Relaxed structures from a DFT study of Gd in place of Hf at the 180° domain wall on (110) in polar orthorhombic (Pca21) Hf0.5Zr0.5O2

They can include metastable forms and reference structures, such as a clean host or a free molecule. Learned potentials proposed many of the starting structures, and made any amorphous part.

The defect with the wall at one place (GdHf35O144Zr36, charge -1), relaxed in r2SCAN+rVV10:
216
Lattice="10.1258 0 0 5.0629 7.2776 0 0.0004 -2.2373 32.5797" pbc="T T T"
O 2.206 2.003 0.055
O 7.268 2.003 0.056
Zr 7.656 3.931 0.727
Zr 12.718 3.931 0.727
Zr 2.402 0.141 0.841
Zr 7.465 0.141 0.841
O 4.567 2.89 1.037
O 9.63 2.889 1.037
O 6.292 5.617 1.029
O 11.355 5.618 1.029
O 8.834 5.654 1.127
O 13.897 5.654 1.128
O 3.732 0.573 2.466
O 8.795 0.573 2.466
O 6.975 3.263 2.529
O 12.038 3.263 2.529
O 1.191 0.599 2.642
O 6.254 0.599 2.642
Hf 5.018 6.085 2.753
Hf 10.081 6.086 2.752
Hf 5.042 2.304 2.906
Hf 10.105 2.304 2.906
O 4.419 4.246 3.411
O 9.482 4.246 3.411
O 6.912 5.749 3.757
O 11.975 5.749 3.757
Zr 2.499 0.447 4.334
Zr 7.562 0.447 4.334
Zr 7.572 3.958 4.452
Zr 12.635 3.958 4.451
O 3.779 2.114 4.632
O 8.842 2.114 4.632
O 6.297 2.229 4.715
O 11.36 2.229 4.715
O 9.416 6.653 4.666
O 14.479 6.653 4.666
O 3.775 4.305 6.121
O 8.838 4.305 6.121
O 1.806 -0.167 6.16
O 6.869 -0.167 6.16
O 6.288 4.425 6.197
O 11.351 4.425 6.196
Hf 5.038 2.585 6.381
Hf 10.101 2.585 6.382
Hf 5.021 6.088 6.512
Hf 10.084 6.089 6.511
O 4.385 0.776 7.029
O 9.448 0.776 7.03
O 6.932 2.278 7.372
O 11.995 2.278 7.372
Zr 7.557 4.23 7.934
Zr 12.619 4.23 7.934
Zr 2.464 0.457 8.085
Zr 7.528 0.457 8.085
O 8.782 5.94 8.188
O 13.845 5.94 8.188
O 4.45 3.231 8.294
O 9.513 3.231 8.295
O 6.23 5.961 8.379
O 11.293 5.96 8.379
O 1.198 0.886 9.704
O 6.261 0.885 9.703
O 3.75 0.932 9.808
O 8.813 0.932 9.809
O 7.075 3.591 9.784
O 12.137 3.591 9.783
Hf 9.963 6.407 9.988
Hf 15.026 6.407 9.99
Hf 5.102 2.606 10.117
Hf 10.164 2.606 10.12
O 4.735 4.532 10.728
O 9.797 4.533 10.728
O 7.904 6.125 10.863
O 12.967 6.125 10.862
Zr 2.453 0.773 11.562
Zr 7.516 0.773 11.562
Zr 7.705 4.266 11.673
Zr 12.767 4.265 11.669
O 5.541 -0.263 11.849
O 3.813 2.463 11.84
O 8.875 2.464 11.844
O 0.477 -0.263 11.852
O 6.335 2.501 11.935
O 11.398 2.498 11.937
O 3.137 0.105 13.344
O 8.199 0.106 13.342
O 6.371 4.699 13.271
O 11.428 4.694 13.264
O 8.912 4.719 13.457
O 13.977 4.722 13.452
Hf 5.09 2.929 13.578
Hf 10.153 2.926 13.587
Hf 5.065 -0.852 13.732
Hf 10.13 -0.851 13.736
O 5.7 1.087 14.21
O 10.765 1.086 14.216
O 3.208 2.581 14.568
O 8.27 2.583 14.576
Zr 7.615 4.568 15.168
Zr 12.667 4.573 15.154
Zr 2.535 0.803 15.29
Zr 7.594 0.804 15.291
O 1.272 -1.041 15.45
O 6.329 -1.047 15.439
O 3.817 -0.917 15.534
O 8.881 -0.901 15.531
O 5.769 3.487 15.469
O 10.82 3.485 15.48
O 6.318 1.111 16.932
O 11.391 1.149 16.949
O 13.372 4.002 16.927
O 3.81 1.244 17.034
O 8.327 3.987 16.959
O 8.871 1.269 17.057
Hf 5.075 -0.582 17.22
Hf 10.138 -0.576 17.222
Hf 5.069 2.929 17.315
Hf 10.14 2.936 17.352
O 5.748 4.889 17.822
O 10.826 4.881 17.822
O 8.291 -0.896 18.229
O 3.233 -0.891 18.256
Zr 2.549 1.072 18.799
Zr 7.622 1.059 18.803
O 6.39 2.747 18.931
Zr 7.609 4.59 18.935
Zr 12.671 4.589 18.923
O 3.758 2.864 19.045
O 5.761 -0.011 19.146
O 10.803 0.014 19.133
O 11.383 2.749 19.072
O 8.892 2.875 19.175
O 3.302 0.521 20.619
O 8.332 0.492 20.613
O 11.392 4.906 20.6
O 6.396 5.036 20.595
O 8.896 5.018 20.707
O 13.892 5.098 20.695
Gd 5.087 3.135 20.839
Hf 10.146 3.189 20.863
Hf 5.109 -0.597 21.007
Hf 10.156 -0.578 20.989
O 10.823 1.371 21.489
O 5.851 1.238 21.566
O 3.073 2.891 21.949
O 8.294 2.878 21.899
Zr 7.63 4.845 22.445
Zr 12.679 4.835 22.446
Zr 2.547 1.072 22.575
Zr 7.637 1.066 22.57
O 6.356 -0.815 22.781
O 1.289 -0.745 22.752
O 3.842 -0.64 22.823
O 8.91 -0.636 22.834
O 10.761 3.792 22.799
O 5.845 3.8 22.896
O 6.37 1.404 24.276
O 11.421 1.434 24.264
O 8.322 4.27 24.293
O 13.386 4.263 24.287
O 3.848 1.546 24.352
O 8.91 1.547 24.374
Hf 5.103 -0.293 24.49
Hf 10.162 -0.286 24.499
Hf 5.107 3.226 24.642
Hf 10.153 3.233 24.634
O 5.754 5.193 25.183
O 10.827 5.176 25.161
O 3.249 -0.589 25.547
O 8.316 -0.594 25.556
Zr 2.572 1.368 26.078
Zr 7.632 1.362 26.082
Zr 7.628 4.887 26.2
Zr 12.696 4.88 26.199
O 5.775 0.284 26.446
O 10.844 0.298 26.448
O 6.353 3.041 26.372
O 11.414 3.04 26.37
O 3.829 3.145 26.484
O 8.893 3.149 26.479
O 3.254 0.758 27.93
O 8.319 0.756 27.934
O 6.359 5.218 27.892
O 11.422 5.216 27.888
O 8.906 5.345 27.962
O 13.97 5.344 27.964
Hf 5.091 3.507 28.129
Hf 10.154 3.506 28.124
Hf 5.103 -0.266 28.261
Hf 10.167 -0.265 28.261
O 5.743 1.703 28.797
O 10.805 1.704 28.8
O 8.262 3.202 29.145
O 13.326 3.202 29.148
Zr 7.63 5.153 29.685
Zr 12.691 5.153 29.685
Zr 2.589 1.379 29.831
Zr 7.653 1.379 29.831
O 1.332 -0.417 29.955
O 6.395 -0.417 29.955
O 5.672 4.151 30.062
O 10.734 4.153 30.06
O 3.881 -0.399 30.151
O 8.945 -0.4 30.152
O 3.849 1.803 31.474
O 8.912 1.803 31.474
O 6.359 1.85 31.575
O 11.422 1.85 31.575
O 8.1 4.508 31.552
O 13.163 4.508 31.552
Hf 5.212 0.047 31.739
Hf 10.275 0.046 31.739
Hf 5.008 3.527 31.866
Hf 10.072 3.528 31.865
O 0.314 -1.827 32.502
O 5.376 -1.827 32.502

The defect with the wall at one place (GdHf35O144Zr36, charge -1), relaxed in r2SCAN+rVV10:
216
Lattice="10.1258 0 0 5.0629 7.2776 0 0.0004 -2.2373 32.5797" pbc="T T T"
O 2.268 2.014 0.019
O 7.331 2.013 0.018
Zr 7.72 3.938 0.718
Zr 12.783 3.939 0.718
Zr 2.468 0.154 0.829
Zr 7.531 0.153 0.826
O 4.632 2.902 1.007
O 9.694 2.902 1.005
O 6.36 5.63 1
O 11.423 5.629 0.996
O 8.9 5.667 1.091
O 13.964 5.665 1.093
O 3.802 0.587 2.427
O 8.871 0.583 2.42
O 7.036 3.272 2.498
O 12.099 3.271 2.5
O 1.26 0.608 2.613
O 6.322 0.61 2.609
Hf 5.082 6.092 2.743
Hf 10.145 6.095 2.734
Hf 5.105 2.315 2.893
Hf 10.171 2.314 2.888
O 4.471 4.252 3.371
O 9.535 4.253 3.365
O 6.966 5.749 3.732
O 12.027 5.747 3.724
Zr 2.558 0.456 4.324
Zr 7.632 0.461 4.31
Zr 7.642 3.969 4.447
Zr 12.701 3.969 4.446
O 3.839 2.124 4.605
O 8.907 2.119 4.595
O 9.466 6.653 4.624
O 14.541 6.65 4.635
O 11.419 2.25 4.691
O 6.355 2.265 4.687
O 1.846 -0.125 6.115
O 6.926 -0.11 6.083
O 3.845 4.314 6.106
O 8.918 4.277 6.088
O 6.365 4.434 6.214
O 11.426 4.41 6.191
Hf 5.098 2.589 6.378
Hf 10.161 2.583 6.376
Hf 5.095 6.101 6.508
Hf 10.166 6.094 6.471
O 4.425 0.776 6.977
O 9.473 0.768 6.977
O 6.944 2.269 7.385
O 12.003 2.274 7.412
Zr 7.614 4.224 7.959
Zr 12.687 4.238 7.956
Zr 2.564 0.477 8.09
Zr 7.629 0.477 8.079
O 8.847 5.912 8.088
O 13.979 5.914 8.227
O 11.479 6.03 8.201
O 4.432 3.179 8.289
O 9.475 3.153 8.303
O 6.345 6.04 8.331
O 8.907 0.793 9.756
O 3.777 0.923 9.751
O 6.905 3.656 9.769
O 11.935 3.685 9.775
O 1.277 0.905 9.864
O 6.407 0.986 9.851
Gd 10.149 6.3 9.995
Hf 5.091 6.353 10.02
Hf 5.08 2.587 10.145
Hf 10.127 2.569 10.164
O 4.413 4.536 10.645
O 9.386 4.403 10.723
O 6.944 6.043 11.056
O 12.164 6.056 11.106
Zr 2.544 0.731 11.601
Zr 7.62 0.722 11.602
Zr 7.6 4.229 11.726
Zr 12.69 4.236 11.732
O 3.822 2.42 11.909
O 8.88 2.35 11.938
O 9.539 -0.321 11.955
O 6.326 2.528 11.991
O 11.395 2.524 11.98
O 4.332 -0.311 12.052
O 6.915 0.149 13.445
O 8.867 4.569 13.433
O 13.941 4.599 13.42
O 1.854 0.155 13.45
O 6.327 4.711 13.531
O 11.389 4.71 13.509
Hf 10.134 2.873 13.648
Hf 5.074 2.878 13.656
Hf 5.067 -0.886 13.799
Hf 10.146 -0.88 13.791
O 4.421 1.08 14.341
O 9.474 1.064 14.318
O 6.922 2.571 14.713
O 11.989 2.576 14.704
Zr 7.605 4.527 15.239
Zr 12.664 4.533 15.234
Zr 2.545 0.774 15.357
Zr 7.604 0.767 15.355
O 8.884 6.205 15.529
O 13.948 6.205 15.527
O 1.281 -0.964 15.636
O 6.345 -0.968 15.641
O 9.463 3.45 15.603
O 4.393 3.463 15.605
O 3.815 1.105 17.049
O 8.878 1.104 17.045
O 6.33 1.231 17.122
O 11.394 1.233 17.119
O 6.919 3.921 17.091
O 11.983 3.923 17.088
Hf 5.083 -0.605 17.286
Hf 10.146 -0.606 17.282
Hf 5.071 2.9 17.418
Hf 10.134 2.9 17.419
O 4.433 4.87 17.957
O 9.495 4.869 17.954
O 1.912 -0.91 18.302
O 6.974 -0.91 18.305
Zr 2.545 1.04 18.842
Zr 7.609 1.041 18.841
Zr 7.583 4.545 18.989
Zr 12.648 4.545 18.988
O 3.779 2.748 19.112
O 8.842 2.749 19.113
O 4.502 0.039 19.219
O 9.566 0.041 19.217
O 6.292 2.766 19.309
O 11.356 2.766 19.309
O 6.326 4.969 20.632
O 11.389 4.968 20.632
O 2.074 0.396 20.709
O 7.137 0.397 20.709
O 8.878 5.016 20.732
O 13.94 5.016 20.732
Hf 4.962 3.212 20.897
Hf 10.025 3.213 20.896
Hf 5.166 -0.585 21.023
Hf 10.228 -0.584 21.022
O 4.797 1.339 21.659
O 9.86 1.339 21.659
O 7.969 2.932 21.792
O 13.031 2.932 21.792
Zr 7.581 4.86 22.464
Zr 12.644 4.86 22.463
Zr 2.708 1.07 22.578
Zr 7.771 1.07 22.577
O 3.881 -0.732 22.766
O 8.944 -0.731 22.766
O 5.606 3.818 22.774
O 10.669 3.818 22.774
O 1.339 -0.694 22.864
O 6.402 -0.694 22.864
O 6.441 1.502 24.202
O 11.504 1.502 24.202
O 8.261 4.192 24.265
O 13.324 4.192 24.265
O 3.919 1.528 24.378
O 8.982 1.528 24.378
Hf 5.155 -0.263 24.489
Hf 10.218 -0.263 24.489
Hf 5.131 3.233 24.643
Hf 10.194 3.233 24.642
O 5.754 5.175 25.147
O 10.816 5.175 25.148
O 3.261 -0.6 25.493
O 8.324 -0.6 25.493
Zr 2.612 1.376 26.071
Zr 7.675 1.376 26.071
Zr 7.663 4.887 26.188
Zr 12.727 4.887 26.188
O 5.82 0.304 26.402
O 10.883 0.304 26.402
O 6.394 3.043 26.368
O 11.457 3.043 26.369
O 3.876 3.158 26.451
O 8.939 3.159 26.451
O 3.304 0.762 27.896
O 8.367 0.762 27.896
O 6.398 5.233 27.857
O 11.461 5.234 27.857
O 8.947 5.354 27.933
O 14.01 5.354 27.932
Hf 5.135 3.514 28.119
Hf 10.198 3.514 28.117
Hf 5.152 -0.26 28.248
Hf 10.215 -0.26 28.248
O 5.788 1.704 28.766
O 10.852 1.705 28.765
O 8.304 3.206 29.108
O 13.367 3.207 29.108
Zr 7.679 5.159 29.671
Zr 12.742 5.159 29.67
Zr 2.645 1.386 29.822
Zr 7.708 1.386 29.821
O 1.391 -0.409 29.923
O 6.454 -0.409 29.924
O 5.722 4.159 30.031
O 10.786 4.16 30.03
O 3.942 -0.388 30.115
O 9.005 -0.388 30.114
O 3.912 1.814 31.44
O 8.975 1.814 31.439
O 6.423 1.861 31.545
O 11.486 1.86 31.543
O 8.161 4.52 31.519
O 13.225 4.519 31.518
Hf 5.273 0.058 31.726
Hf 10.336 0.058 31.724
Hf 5.072 3.535 31.856
Hf 10.133 3.535 31.853
O 0.376 -1.816 32.464
O 5.437 -1.817 32.464

The defect with the wall at one place (GdHf35O144Zr36, charge -1), relaxed in r2SCAN+rVV10:
216
Lattice="10.1258 0 0 5.0629 7.2776 0 0.0004 -2.2373 32.5797" pbc="T T T"
O 2.204 2.005 0.046
O 7.267 2.005 0.046
Zr 7.656 3.932 0.726
Zr 12.719 3.932 0.726
Zr 2.403 0.143 0.84
Zr 7.466 0.143 0.839
O 4.566 2.89 1.029
O 9.629 2.89 1.029
O 6.294 5.619 1.021
O 11.357 5.619 1.021
O 8.836 5.657 1.118
O 13.899 5.657 1.118
O 3.734 0.574 2.458
O 8.796 0.574 2.457
O 6.973 3.264 2.52
O 12.036 3.264 2.52
O 1.193 0.599 2.633
O 6.255 0.6 2.633
Hf 5.019 6.085 2.751
Hf 10.081 6.085 2.752
Hf 5.041 2.304 2.903
Hf 10.104 2.303 2.904
O 4.417 4.245 3.399
O 9.48 4.245 3.4
O 6.912 5.748 3.747
O 11.976 5.748 3.746
Zr 2.498 0.446 4.333
Zr 7.561 0.446 4.332
Zr 7.572 3.957 4.451
Zr 12.634 3.957 4.451
O 3.777 2.115 4.624
O 8.84 2.115 4.624
O 6.295 2.23 4.705
O 11.357 2.229 4.706
O 9.416 6.652 4.658
O 14.479 6.653 4.657
O 3.776 4.304 6.111
O 8.839 4.305 6.113
O 1.806 -0.168 6.152
O 6.867 -0.167 6.15
O 6.29 4.426 6.189
O 11.352 4.426 6.188
Hf 5.039 2.583 6.38
Hf 10.101 2.584 6.381
Hf 5.022 6.087 6.508
Hf 10.083 6.087 6.512
O 4.384 0.774 7.02
O 9.447 0.775 7.018
O 6.936 2.277 7.36
O 11.996 2.276 7.36
Zr 7.557 4.228 7.934
Zr 12.62 4.227 7.932
Zr 2.465 0.457 8.085
Zr 7.525 0.455 8.081
O 8.78 5.941 8.183
O 13.843 5.941 8.176
O 4.452 3.231 8.285
O 9.516 3.232 8.288
O 6.228 5.961 8.37
O 11.292 5.958 8.369
O 1.197 0.886 9.694
O 6.252 0.887 9.685
O 3.746 0.934 9.804
O 8.812 0.935 9.795
O 7.074 3.59 9.777
O 12.144 3.581 9.774
Hf 9.965 6.407 9.992
Hf 15.022 6.408 9.981
Hf 5.095 2.607 10.118
Hf 10.167 2.607 10.118
O 4.733 4.535 10.714
O 9.815 4.534 10.721
O 12.963 6.124 10.844
O 7.915 6.125 10.863
Zr 7.511 0.779 11.547
Zr 2.458 0.773 11.563
Zr 7.701 4.262 11.673
Zr 12.761 4.269 11.67
O 0.487 -0.263 11.837
O 3.809 2.468 11.838
O 8.874 2.473 11.832
O 5.543 -0.265 11.85
O 6.326 2.491 11.926
O 11.396 2.501 11.937
O 3.162 0.13 13.34
O 8.196 0.138 13.307
O 6.361 4.664 13.255
O 11.434 4.699 13.279
O 13.973 4.705 13.432
O 8.909 4.727 13.452
Hf 5.089 2.923 13.587
Hf 10.149 2.926 13.591
Hf 10.119 -0.859 13.711
Hf 5.063 -0.85 13.742
O 5.702 1.086 14.228
O 10.752 1.09 14.226
O 3.204 2.587 14.591
O 8.261 2.582 14.56
Zr 7.619 4.554 15.166
Zr 12.671 4.565 15.163
O 1.319 -1.05 15.33
Zr 2.532 0.799 15.302
Zr 7.59 0.799 15.288
O 8.811 -0.928 15.424
O 6.314 -1.047 15.467
O 5.756 3.486 15.495
O 10.799 3.51 15.483
O 3.819 -0.918 15.55
O 6.32 1.126 16.971
O 11.451 1.256 16.968
O 8.323 3.974 16.973
O 13.417 4.001 16.981
O 3.826 1.228 17.071
O 8.821 1.312 17.06
Hf 5.079 -0.597 17.233
Gd 10.143 -0.647 17.213
Hf 5.102 2.893 17.37
Hf 10.15 2.912 17.354
O 5.842 4.724 17.928
O 10.81 4.856 17.859
O 3.221 -0.911 18.268
O 8.124 -0.898 18.317
Zr 7.611 1.049 18.812
Zr 2.563 1.057 18.812
Zr 7.63 4.554 18.934
Zr 12.665 4.56 18.94
O 6.351 2.676 19.148
O 11.409 2.744 19.122
O 5.691 0.006 19.167
O 3.838 2.849 19.186
O 8.906 2.854 19.197
O 10.9 0.016 19.267
O 6.364 4.896 20.637
O 11.415 4.926 20.626
O 3.253 0.481 20.663
O 8.317 0.474 20.656
O 8.905 5.035 20.743
O 13.969 5.035 20.721
Hf 5.1 3.197 20.856
Hf 10.159 3.204 20.865
Hf 5.084 -0.554 21.001
Hf 10.164 -0.56 21.01
O 5.763 1.388 21.529
O 10.815 1.405 21.555
O 3.251 2.896 21.916
O 8.318 2.891 21.925
Zr 7.627 4.854 22.446
Zr 12.693 4.86 22.442
Zr 2.561 1.103 22.57
Zr 7.628 1.096 22.569
O 1.287 -0.746 22.737
O 6.349 -0.746 22.735
O 5.775 3.767 22.806
O 10.845 3.781 22.808
O 3.829 -0.628 22.852
O 8.89 -0.632 22.857
O 6.36 1.427 24.264
O 11.422 1.429 24.27
O 8.315 4.258 24.281
O 13.377 4.26 24.277
O 8.904 1.55 24.366
O 3.84 1.551 24.363
Hf 5.099 -0.282 24.491
Hf 10.161 -0.28 24.496
Hf 5.096 3.228 24.626
Hf 10.16 3.229 24.625
O 5.767 5.183 25.131
O 10.828 5.184 25.134
O 3.252 -0.592 25.553
O 8.316 -0.592 25.556
Zr 2.567 1.367 26.083
Zr 7.629 1.367 26.082
Zr 7.628 4.884 26.197
Zr 12.69 4.884 26.197
O 5.778 0.289 26.44
O 10.842 0.287 26.442
O 6.347 3.044 26.358
O 11.41 3.044 26.358
O 3.829 3.153 26.468
O 8.893 3.153 26.47
O 3.257 0.761 27.927
O 8.32 0.762 27.926
O 6.353 5.216 27.876
O 11.416 5.217 27.876
O 8.902 5.346 27.958
O 13.965 5.345 27.958
Hf 5.086 3.506 28.125
Hf 10.149 3.506 28.124
Hf 5.1 -0.266 28.259
Hf 10.162 -0.267 28.26
O 5.744 1.704 28.786
O 10.807 1.704 28.787
O 8.259 3.202 29.136
O 13.322 3.202 29.136
Zr 7.626 5.152 29.683
Zr 12.688 5.152 29.683
Zr 2.589 1.38 29.832
Zr 7.652 1.38 29.831
O 1.332 -0.417 29.945
O 6.395 -0.416 29.945
O 3.881 -0.398 30.144
O 8.944 -0.398 30.144
O 5.669 4.153 30.052
O 10.732 4.153 30.052
O 3.849 1.805 31.466
O 8.912 1.805 31.466
O 8.1 4.51 31.543
O 13.163 4.51 31.543
O 6.36 1.852 31.567
O 11.423 1.852 31.567
Hf 5.212 0.048 31.738
Hf 10.275 0.048 31.738
Hf 5.009 3.528 31.863
Hf 10.072 3.528 31.864
O 0.313 -1.826 32.492
O 5.377 -1.826 32.491

The defect with the wall at one place (GdHf35O144Zr36, charge -1), relaxed in r2SCAN+rVV10:
216
Lattice="10.1258 0 0 5.0629 7.2776 0 0.0004 -2.2373 32.5797" pbc="T T T"
O 2.208 2.005 0.047
O 7.271 2.005 0.047
Zr 7.658 3.933 0.727
Zr 12.721 3.933 0.728
Zr 2.408 0.144 0.839
Zr 7.47 0.144 0.839
O 4.572 2.893 1.03
O 9.635 2.893 1.031
O 6.298 5.62 1.021
O 11.361 5.62 1.021
O 8.839 5.656 1.119
O 13.902 5.656 1.118
O 3.742 0.576 2.452
O 8.805 0.576 2.452
O 6.979 3.265 2.524
O 12.042 3.265 2.524
O 1.199 0.6 2.636
O 6.262 0.6 2.636
Hf 5.023 6.086 2.749
Hf 10.086 6.086 2.75
Hf 5.049 2.307 2.903
Hf 10.112 2.307 2.903
O 4.419 4.246 3.401
O 9.482 4.246 3.401
O 6.91 5.743 3.751
O 11.973 5.743 3.751
Zr 2.507 0.449 4.33
Zr 7.57 0.449 4.33
Zr 7.58 3.963 4.456
Zr 12.643 3.962 4.456
O 3.784 2.118 4.622
O 8.847 2.118 4.622
O 6.301 2.242 4.713
O 11.364 2.241 4.713
O 9.418 6.645 4.652
O 14.481 6.646 4.652
O 1.812 -0.156 6.131
O 6.875 -0.155 6.131
O 3.784 4.303 6.122
O 8.846 4.303 6.123
O 6.3 4.418 6.226
O 11.363 4.418 6.226
Hf 5.037 2.583 6.38
Hf 10.1 2.583 6.381
Hf 5.033 6.091 6.507
Hf 10.096 6.091 6.508
O 4.364 0.764 6.984
O 9.428 0.764 6.985
O 6.888 2.269 7.404
O 11.953 2.269 7.402
Zr 7.564 4.229 7.967
Zr 12.627 4.228 7.968
Zr 2.499 0.468 8.081
Zr 7.562 0.469 8.083
O 8.837 5.91 8.218
O 13.9 5.912 8.216
O 4.356 3.154 8.298
O 9.419 3.155 8.3
O 6.29 6.021 8.321
O 11.353 6.022 8.322
O 3.78 0.805 9.727
O 8.838 0.81 9.73
O 1.227 0.937 9.814
O 6.291 0.936 9.817
O 6.867 3.627 9.784
O 11.928 3.626 9.782
Hf 5.039 6.372 10.006
Hf 10.106 6.369 10.012
Hf 5.024 2.599 10.142
Hf 10.085 2.597 10.145
O 4.373 4.568 10.63
O 9.438 4.566 10.639
O 6.921 6.063 10.992
O 11.993 6.064 10.988
Zr 2.503 0.743 11.556
Zr 7.552 0.74 11.567
Zr 7.53 4.242 11.72
Zr 12.595 4.244 11.719
O 3.724 2.449 11.807
O 8.784 2.45 11.812
O 4.457 -0.261 11.914
O 9.506 -0.251 11.907
O 6.231 2.472 11.998
O 11.295 2.482 12.001
O 6.266 4.655 13.324
O 11.332 4.68 13.337
O 2.029 0.133 13.385
O 7.041 0.121 13.401
O 8.819 4.723 13.433
O 13.888 4.692 13.404
Hf 4.909 2.915 13.629
Hf 9.971 2.912 13.63
Hf 0.054 -0.888 13.726
Hf 5.1 -0.879 13.76
O 4.724 1.041 14.366
O 9.825 1.044 14.369
O 2.843 2.64 14.505
O 7.91 2.626 14.479
Zr 7.538 4.553 15.197
Zr 12.58 4.558 15.185
O 8.814 -1.025 15.337
Zr 2.642 0.772 15.314
Zr 7.699 0.776 15.309
O 1.326 -1.012 15.457
O 3.829 -1.033 15.495
O 5.55 3.515 15.502
O 10.588 3.543 15.491
O 6.328 -0.991 15.582
O 6.353 1.187 16.935
O 11.485 1.299 16.919
O 8.211 3.904 16.995
O 13.315 3.943 16.993
O 3.852 1.201 17.1
O 8.847 1.292 17.098
Hf 5.092 -0.583 17.239
Gd 10.136 -0.632 17.214
Hf 5.081 2.897 17.393
Hf 10.129 2.912 17.376
O 10.747 4.85 17.893
O 5.77 4.728 17.976
O 3.188 -0.92 18.24
O 8.075 -0.902 18.28
Zr 2.549 1.057 18.811
Zr 7.599 1.058 18.817
Zr 7.604 4.558 18.936
Zr 12.643 4.56 18.94
O 11.396 2.738 19.139
O 5.678 0.021 19.158
O 6.338 2.674 19.173
O 3.819 2.842 19.196
O 8.888 2.854 19.212
O 10.881 0.028 19.257
O 6.348 4.906 20.646
O 11.398 4.933 20.629
O 3.235 0.475 20.659
O 8.3 0.466 20.652
O 8.889 5.038 20.743
O 13.953 5.037 20.717
Hf 5.086 3.202 20.859
Hf 10.146 3.206 20.869
Hf 5.072 -0.552 21.001
Hf 10.153 -0.558 21.01
O 5.744 1.386 21.534
O 10.798 1.403 21.559
O 3.235 2.896 21.917
O 8.303 2.891 21.928
Zr 7.616 4.856 22.448
Zr 12.682 4.861 22.443
Zr 2.549 1.104 22.571
Zr 7.616 1.096 22.57
O 1.277 -0.745 22.741
O 6.338 -0.746 22.737
O 5.763 3.768 22.808
O 10.833 3.782 22.81
O 3.82 -0.626 22.85
O 8.881 -0.631 22.855
O 6.352 1.428 24.266
O 11.415 1.43 24.271
O 8.307 4.259 24.283
O 13.368 4.261 24.278
O 8.896 1.55 24.367
O 3.832 1.551 24.364
Hf 5.09 -0.281 24.492
Hf 10.153 -0.279 24.497
Hf 5.088 3.229 24.628
Hf 10.152 3.23 24.628
O 5.759 5.184 25.134
O 10.82 5.185 25.137
O 3.245 -0.591 25.553
O 8.309 -0.591 25.556
Zr 2.561 1.367 26.084
Zr 7.623 1.367 26.084
Zr 7.623 4.885 26.198
Zr 12.685 4.885 26.197
O 5.771 0.29 26.441
O 10.836 0.288 26.443
O 6.341 3.045 26.36
O 11.404 3.045 26.36
O 3.823 3.154 26.47
O 8.887 3.153 26.472
O 3.253 0.761 27.927
O 8.316 0.762 27.927
O 6.35 5.217 27.878
O 11.413 5.218 27.878
O 8.899 5.346 27.959
O 13.961 5.346 27.959
Hf 5.083 3.507 28.125
Hf 10.146 3.507 28.125
Hf 5.097 -0.265 28.26
Hf 10.16 -0.266 28.262
O 5.741 1.705 28.788
O 10.804 1.705 28.789
O 8.258 3.203 29.138
O 13.32 3.202 29.138
Zr 7.624 5.153 29.683
Zr 12.687 5.153 29.683
Zr 2.588 1.38 29.833
Zr 7.651 1.381 29.833
O 1.331 -0.416 29.947
O 6.394 -0.415 29.947
O 3.88 -0.397 30.145
O 8.943 -0.397 30.146
O 5.669 4.153 30.053
O 10.732 4.153 30.053
O 3.85 1.805 31.467
O 8.913 1.806 31.467
O 8.102 4.51 31.544
O 13.165 4.51 31.544
O 6.361 1.852 31.568
O 11.424 1.852 31.568
Hf 5.213 0.049 31.738
Hf 10.276 0.049 31.738
Hf 5.011 3.529 31.864
Hf 10.074 3.529 31.865
O 0.316 -1.825 32.492
O 5.379 -1.825 32.493
